Relaxed surfaces of KN12Ta2Ti4Sr4Na (P4/nmm)

Miller indices refer to the conventional cell with roughly a = 3.9 Å, c = 47.5 Å. A slab's termination, or an adsorbate's site, needn't be the most stable one. Unless it was free, the lattice is the bulk crystal's, which may come from another functional.

A (001) slab (2 K, 24 N, 2 Na, 8 Sr, 4 Ta and 8 Ti atoms), relaxed in r2SCAN:
48
Lattice="3.9116 0 0 0 3.9116 0 0 0 60.2665" pbc="T T F"
K 0.978 0.978 7.781
N 2.934 2.934 8.445
Ta 2.934 2.934 10.231
N 2.934 0.978 11.024
N 0.978 2.934 11.024
Ti 0.978 0.978 11.657
N 0.978 0.978 13.475
Sr 2.934 2.934 13.574
Sr 0.978 0.978 16.068
N 2.934 2.934 16.17
Ti 2.934 2.934 17.99
N 2.934 0.978 18.651
N 0.978 2.934 18.651
Ti 0.978 0.978 19.312
N 0.978 0.978 21.132
Sr 2.934 2.934 21.235
Sr 0.978 0.978 23.726
N 2.934 2.934 23.829
Ti 2.934 2.934 25.647
N 2.934 0.978 26.273
N 0.978 2.934 26.273
Ta 0.978 0.978 27.071
N 0.978 0.978 28.857
Na 2.934 0.978 30.133
Na 0.978 2.934 30.133
N 2.934 2.934 31.41
Ta 2.934 2.934 33.196
N 2.934 0.978 33.994
N 0.978 2.934 33.994
Ti 0.978 0.978 34.619
N 0.978 0.978 36.438
Sr 2.934 2.934 36.541
Sr 0.978 0.978 39.032
N 2.934 2.934 39.135
Ti 2.934 2.934 40.955
N 2.934 0.978 41.616
N 0.978 2.934 41.616
Ti 0.978 0.978 42.277
N 0.978 0.978 44.097
Sr 2.934 2.934 44.199
Sr 0.978 0.978 46.692
N 2.934 2.934 46.792
Ti 2.934 2.934 48.609
N 2.934 0.978 49.243
N 0.978 2.934 49.243
Ta 0.978 0.978 50.036
N 0.978 0.978 51.821
K 2.934 2.934 52.486

A (115) slab (8 K, 96 N, 8 Na, 32 Sr, 16 Ta and 32 Ti atoms), relaxed in r2SCAN:
192
Lattice="5.5319 0 0 2.7659 48.9491 0 0 0 28.9444" pbc="T T F"
Ti 5.44 25.625 7.914
N 5.422 27.401 8.258
Sr 2.664 27.384 8.466
N 6.767 32.538 8.695
N 4.116 24.857 8.929
N 6.781 24.888 8.938
Sr 5.436 29.841 8.987
N 5.455 21.863 9.263
N 2.585 29.799 9.257
Ti 2.694 1.253 9.415
Ta 2.785 40.999 9.613
Ti 2.523 31.575 9.661
N 2.671 3.029 9.774
Ta 5.459 23.517 9.931
N 2.769 42.769 9.903
Sr 5.448 3.036 9.962
Ti 5.662 33.057 10.111
N 4.026 8.218 10.19
Na 4.149 20.294 10.223
K 5.533 43.526 10.17
Na 1.265 20.351 10.255
Ti 2.691 24.843 10.329
N 1.364 0.452 10.4
N 4.047 0.497 10.412
Sr 2.687 5.489 10.492
Sr 2.803 34.928 10.582
K 2.739 45.76 10.645
N 5.367 5.461 10.744
N 5.641 34.817 10.671
N 4.146 40.21 10.685
N 6.97 40.18 10.68
N 5.499 46.403 10.821
Sr 5.458 26.652 10.948
N 4.107 32.029 10.902
N 2.695 26.558 10.968
Ta 5.541 16.652 11.106
Ti 5.307 7.24 11.15
N 5.506 18.469 11.157
N 6.881 31.974 11.231
Sr 5.584 37.288 11.227
N 2.818 37.325 11.405
Ta 5.487 48.095 11.433
N 6.861 23.743 11.474
N 4.079 23.768 11.483
Ti 2.916 8.728 11.604
Sr 2.698 29.01 11.704
N 5.468 29.192 11.691
Ti 5.483 0.492 11.832
Ti 2.804 39.09 11.824
N 2.726 20.901 11.945
Sr 5.584 10.608 12.083
N 2.892 10.489 12.173
N 1.374 15.945 12.211
N 4.196 15.887 12.197
Ti 5.486 30.916 12.23
Ta 5.563 40.513 12.156
N 5.488 2.214 12.445
N 1.359 7.696 12.387
Sr 2.715 2.302 12.456
Ta 2.715 22.607 12.531
Ti 2.782 32.232 12.606
N 4.133 7.637 12.719
N 5.562 42.231 12.65
Sr 2.83 12.955 12.75
K 2.787 42.768 12.824
N 5.592 13.035 12.904
Na 1.359 19.265 12.996
Na 4.142 19.319 12.992
Ti 5.477 23.959 12.996
N 4.107 48.374 12.97
N 6.876 48.364 12.967
N 2.796 33.971 13.106
Sr 5.483 4.671 13.195
N 2.721 4.856 13.182
Sr 5.572 34.15 13.188
N 4.188 39.349 13.306
N 6.949 39.345 13.303
Ti 5.573 14.796 13.353
K 5.511 44.968 13.413
N 5.477 25.702 13.532
Sr 2.708 25.813 13.547
N 2.74 45.536 13.54
Ti 2.74 6.582 13.722
Ta 2.795 16.202 13.7
N 4.138 31.198 13.69
N 6.909 31.138 13.767
Sr 2.807 36.523 13.89
N 5.571 36.625 13.919
Ti 5.566 7.901 14.094
N 1.339 22.979 14.123
N 4.101 22.969 14.122
Ta 2.731 47.244 14.066
N 2.784 17.903 14.24
Sr 5.474 28.191 14.254
N 2.719 28.365 14.353
Ti 5.571 38.372 14.436
Ti 5.493 48.585 14.508
N 5.579 9.643 14.591
Sr 2.824 9.817 14.69
N 5.514 20.106 14.705
N 1.427 15.03 14.821
N 4.197 15.04 14.822
Ti 2.732 30.107 14.85
Ta 2.801 39.714 14.878
N 2.727 1.383 15.026
Sr 5.491 1.486 15.054
N 1.389 6.87 15.177
Ta 5.502 21.806 15.244
Ti 5.558 31.427 15.223
N 4.16 6.81 15.255
Sr 5.59 12.195 15.397
N 2.821 12.306 15.412
N 2.792 41.422 15.405
K 5.553 41.99 15.531
Ti 2.724 23.212 15.591
N 4.115 47.613 15.641
N 6.875 47.608 15.638
Sr 2.815 33.337 15.749
Sr 2.725 3.858 15.756
N 5.502 4.037 15.838
N 5.577 33.152 15.763
Ti 2.821 14.05 15.948
Na 1.407 18.744 15.948
Na 4.156 18.69 15.952
N 2.706 24.973 16.04
N 4.187 38.593 15.978
N 6.957 38.584 15.974
K 2.745 44.19 16.121
Sr 5.467 25.053 16.194
N 4.165 30.372 16.225
Ti 5.516 5.776 16.338
N 5.502 44.727 16.294
Ta 5.583 15.401 16.413
Sr 5.583 35.706 16.488
N 2.81 35.794 16.499
N 6.939 30.313 16.558
Ti 2.812 7.092 16.714
N 1.392 22.063 16.734
N 4.102 22.121 16.747
N 5.405 27.519 16.772
Ta 5.501 46.445 16.789
Sr 2.714 27.4 16.862
N 5.571 17.107 16.999
Ti 2.815 37.517 17.112
Ti 2.727 47.867 17.12
Sr 5.6 8.998 17.24
N 2.83 8.816 17.254
Ti 5.382 29.281 17.34
N 5.479 0.683 17.54
N 4.219 14.24 17.461
N 1.437 14.266 17.471
Ta 5.577 38.863 17.511
Sr 2.714 0.721 17.718
N 1.416 6.034 17.713
N 2.792 19.54 17.787
Ta 2.757 21.356 17.839
Ti 2.991 30.768 17.794
N 4.191 5.98 18.043
Sr 2.84 11.356 17.996
N 5.602 11.45 17.976
N 5.565 40.554 18.124
N 2.931 32.548 18.2
N 2.657 3.192 18.273
K 2.793 41.197 18.299
N 6.918 46.748 18.259
N 4.094 46.778 18.265
Sr 5.495 3.08 18.362
Sr 5.611 32.52 18.452
N 4.251 37.512 18.532
N 6.934 37.556 18.544
Ti 5.606 13.165 18.615
Na 1.501 17.658 18.69
Na 4.149 17.715 18.721
Ti 2.636 4.952 18.834
N 4.271 29.79 18.754
K 5.531 43.431 18.774
Ta 2.839 14.491 19.014
Sr 2.85 34.972 18.982
N 2.763 44.188 19.041
N 5.627 34.98 19.171
Ti 5.774 6.433 19.284
Ta 2.746 45.958 19.331
Ti 5.603 36.755 19.53
N 5.712 8.209 19.687
N 2.842 16.146 19.682
Sr 2.862 8.168 19.957
N 1.517 13.121 20.007
N 4.182 13.151 20.015
N 1.531 5.471 20.249
Sr 5.634 10.625 20.478
N 2.876 10.607 20.687
Ti 2.858 12.383 21.03

A (101) slab (6 K, 72 N, 6 Na, 24 Sr, 12 Ta and 24 Ti atoms), relaxed in r2SCAN with the first 58 atoms held:
144
Lattice="3.9116 0 0 0 47.1174 0 0 0 28.5624" pbc="T T F"
Sr 0.978 6.162 11.932
N 0.978 8.749 12.147
Sr 2.934 31.697 12.096
Ti 0.978 10.563 12.298
N 0.978 34.272 12.311
N 2.934 11.222 12.353
Ti 2.934 34.931 12.366
N 2.934 36.745 12.517
Sr 0.978 13.797 12.568
Sr 2.934 39.331 12.732
N 0.978 16.383 12.783
Ti 0.978 18.195 12.934
N 0.978 41.873 12.944
N 2.934 18.818 12.986
Ta 2.934 42.663 13.01
N 2.934 44.443 13.158
Na 2.934 22.666 13.307
K 2.934 0.227 13.4
N 0.978 23.938 13.413
Ta 0.978 25.718 13.561
N 2.934 26.513 13.627
N 0.978 3.458 13.669
Ti 2.934 4.089 13.722
Sr 0.978 29.052 13.839
N 2.934 5.9 13.873
Sr 2.934 8.485 14.088
N 0.978 31.637 14.054
Ti 0.978 33.451 14.205
N 0.978 11.059 14.302
N 2.934 34.11 14.26
Ti 2.934 11.718 14.357
N 2.934 13.532 14.508
Sr 0.978 36.684 14.474
Sr 2.934 16.117 14.724
N 0.978 39.269 14.69
Ti 0.978 41.08 14.841
N 0.978 18.656 14.935
N 2.934 41.711 14.893
Ta 2.934 19.451 15.001
N 2.934 21.231 15.15
K 0.978 44.942 15.162
Na 0.978 22.503 15.256
N 0.978 0.726 15.404
Ta 0.978 2.506 15.552
N 2.934 3.296 15.618
N 0.978 26.351 15.576
Ti 2.934 26.974 15.628
Sr 0.978 5.838 15.83
N 2.934 28.786 15.779
N 0.978 8.424 16.045
Sr 2.934 31.372 15.995
Ti 0.978 10.238 16.197
N 0.978 33.947 16.209
N 2.934 10.897 16.251
Ti 2.934 34.606 16.264
N 2.934 36.42 16.415
Sr 0.978 13.472 16.466
Sr 2.934 39.007 16.631
N 0.978 27.25 7.884
Ti 2.934 27.836 7.954
N 2.934 29.571 8.343
Sr 2.934 31.996 8.362
N 0.978 34.663 8.417
Ti 2.934 35.382 8.6
Na 2.934 23.3 8.901
N 0.978 42.207 8.939
N 2.934 37.125 8.962
Sr 2.934 39.572 8.99
Ta 2.934 42.993 9.141
N 0.978 24.336 9.313
N 2.934 44.741 9.384
K 2.934 0.471 9.483
Ta 0.978 26.126 9.571
N 0.978 3.948 9.81
N 2.934 26.914 9.757
Ti 2.934 4.579 9.925
Sr 0.978 29.391 9.966
N 0.978 32.007 10.094
N 2.934 6.321 10.289
Ti 0.978 33.829 10.265
Sr 2.934 8.758 10.371
N 0.978 11.385 10.414
N 2.934 34.481 10.36
Ti 2.934 12.109 10.599
Sr 0.978 37.007 10.627
N 0.978 39.642 10.73
N 2.934 13.873 10.926
N 0.978 18.93 10.916
Ti 0.978 41.458 10.901
N 2.934 42.101 10.947
Sr 2.934 16.307 10.991
Ta 2.934 19.699 11.164
N 2.934 21.482 11.171
Na 0.978 22.896 11.188
N 0.978 1.086 11.315
K 0.978 45.272 11.253
Ta 0.978 2.882 11.555
N 2.934 3.666 11.723
N 0.978 26.664 11.704
Ti 2.934 27.312 11.728
N 2.934 29.113 11.986
N 0.978 16.056 16.576
Ti 0.978 17.857 16.834
N 0.978 41.503 16.84
N 2.934 18.505 16.858
Ta 2.934 42.287 17.008
N 2.934 44.083 17.247
K 2.934 47.015 17.309
Na 2.934 22.273 17.374
N 0.978 23.687 17.391
Ta 0.978 25.47 17.398
N 0.978 3.068 17.616
N 2.934 26.239 17.646
Sr 0.978 28.862 17.571
N 0.978 31.296 17.636
Ti 2.934 3.711 17.661
N 2.934 5.527 17.833
Sr 2.934 8.162 17.935
Ti 0.978 33.06 17.964
N 2.934 33.784 18.148
N 0.978 10.688 18.202
Sr 0.978 36.411 18.191
Ti 2.934 11.34 18.298
N 0.978 38.848 18.274
N 2.934 13.162 18.469
Sr 2.934 15.778 18.596
Ti 0.978 40.59 18.638
N 0.978 18.255 18.806
N 2.934 41.221 18.752
Ta 2.934 19.043 18.991
K 0.978 44.698 19.079
N 0.978 0.428 19.179
N 2.934 20.833 19.249
Ta 0.978 2.176 19.421
N 2.934 2.962 19.623
Sr 0.978 5.597 19.572
N 0.978 8.044 19.6
Na 0.978 21.869 19.661
Ti 0.978 9.787 19.962
N 2.934 10.506 20.145
Sr 0.978 13.173 20.2
N 0.978 15.598 20.22
Ti 0.978 17.333 20.609
N 2.934 17.919 20.678

A (102) slab (6 K, 72 N, 6 Na, 24 Sr, 12 Ta and 24 Ti atoms), relaxed in r2SCAN with the first 60 atoms held:
144
Lattice="3.9116 0 0 0 47.602 0 0 0 27.7955" pbc="T T F"
N 0.978 25.842 11.638
N 0.978 2.539 11.721
Ti 2.934 26.459 11.741
Ti 2.934 3.163 11.825
N 0.978 38.789 11.813
N 0.978 15.493 11.897
N 2.934 28.252 12.04
N 2.934 4.956 12.124
Ti 0.978 40.582 12.112
Ti 0.978 17.286 12.196
N 2.934 41.206 12.216
N 2.934 17.903 12.299
Sr 2.934 30.812 12.466
Sr 2.934 7.514 12.55
K 0.978 44.404 12.748
Na 2.934 21.712 12.933
N 0.978 33.361 12.891
N 0.978 10.063 12.975
Ti 2.934 34.013 13
Ti 2.934 10.715 13.084
N 0.978 22.971 13.143
N 0.978 47.276 13.227
N 2.934 35.808 13.299
N 2.934 12.51 13.383
Ta 0.978 24.733 13.437
Ta 0.978 1.436 13.52
N 2.934 25.52 13.568
N 2.934 2.217 13.651
Sr 2.934 38.369 13.726
Sr 2.934 15.069 13.809
Sr 0.978 28.033 13.986
Sr 0.978 4.733 14.07
N 0.978 40.885 14.145
N 0.978 17.582 14.228
Ta 2.934 41.666 14.275
Ta 2.934 18.369 14.359
N 0.978 30.592 14.413
N 0.978 7.294 14.497
N 2.934 43.428 14.569
N 2.934 20.13 14.652
Ti 0.978 32.387 14.712
Ti 0.978 9.089 14.796
N 2.934 33.039 14.82
N 2.934 9.741 14.904
Na 0.978 21.39 14.862
K 2.934 46.3 15.047
Sr 0.978 35.588 15.245
Sr 0.978 12.29 15.329
N 0.978 25.199 15.497
N 0.978 1.896 15.58
Ti 2.934 25.816 15.6
Ti 2.934 2.52 15.684
N 0.978 38.146 15.671
N 0.978 14.85 15.755
N 2.934 27.609 15.899
N 2.934 4.313 15.983
Ti 0.978 39.939 15.97
Ti 0.978 16.643 16.054
N 2.934 40.563 16.074
N 2.934 17.26 16.157
N 0.978 26.701 7.887
N 0.978 3.334 7.953
Ti 2.934 27.278 8.007
Ti 2.934 3.919 8.077
N 2.934 28.98 8.523
N 2.934 5.633 8.585
Na 2.934 22.697 8.583
Sr 2.934 8.038 8.836
Sr 2.934 31.379 8.759
N 0.978 34.057 9.038
K 0.978 45.275 8.975
N 0.978 10.76 9.128
N 0.978 23.684 9.083
Ti 2.934 34.744 9.282
N 0.978 0.306 9.388
Ti 2.934 11.446 9.367
Ta 0.978 25.449 9.481
Ta 0.978 2.097 9.582
N 2.934 26.212 9.731
N 2.934 2.882 9.831
N 2.934 36.456 9.793
N 2.934 13.159 9.875
Sr 2.934 38.828 10.028
Sr 2.934 15.551 10.115
Sr 0.978 28.659 10.141
N 0.978 41.461 10.125
Sr 0.978 5.325 10.197
N 0.978 18.184 10.248
Ta 2.934 42.177 10.44
N 0.978 31.275 10.494
N 0.978 7.967 10.57
Ta 2.934 18.927 10.554
N 2.934 43.962 10.564
N 2.934 20.702 10.712
Na 0.978 22.107 10.832
Ti 0.978 33.07 10.814
Ti 0.978 9.766 10.888
N 2.934 10.419 11.049
N 2.934 33.721 10.962
K 2.934 47.113 11.137
Sr 0.978 12.879 11.531
Sr 0.978 36.171 11.456
Sr 2.934 6.931 16.34
Sr 2.934 30.223 16.265
N 0.978 32.683 16.746
K 0.978 43.591 16.659
N 0.978 9.381 16.833
Ti 2.934 33.336 16.907
Ti 2.934 10.032 16.982
Na 2.934 20.995 16.964
N 0.978 22.399 17.084
Ta 0.978 24.175 17.242
N 2.934 35.135 17.226
N 0.978 46.742 17.231
N 2.934 11.827 17.302
Ta 0.978 0.925 17.356
N 2.934 24.918 17.547
Sr 2.934 37.777 17.599
N 2.934 1.641 17.671
Sr 2.934 14.443 17.655
Sr 0.978 27.551 17.68
Sr 0.978 4.274 17.768
N 0.978 29.943 17.921
N 0.978 6.646 18.003
N 0.978 40.22 17.964
N 0.978 16.89 18.064
Ta 2.934 41.005 18.213
Ta 2.934 17.653 18.314
Ti 0.978 31.656 18.429
N 2.934 42.796 18.407
Ti 0.978 8.358 18.514
N 2.934 19.418 18.712
N 2.934 32.342 18.668
N 2.934 9.045 18.757
K 2.934 45.429 18.821
Sr 0.978 11.723 19.036
Sr 0.978 35.064 18.96
Na 0.978 20.405 19.212
N 0.978 37.469 19.21
N 0.978 14.122 19.272
Ti 0.978 39.183 19.719
Ti 0.978 15.824 19.789
N 2.934 39.768 19.842
N 2.934 16.401 19.908
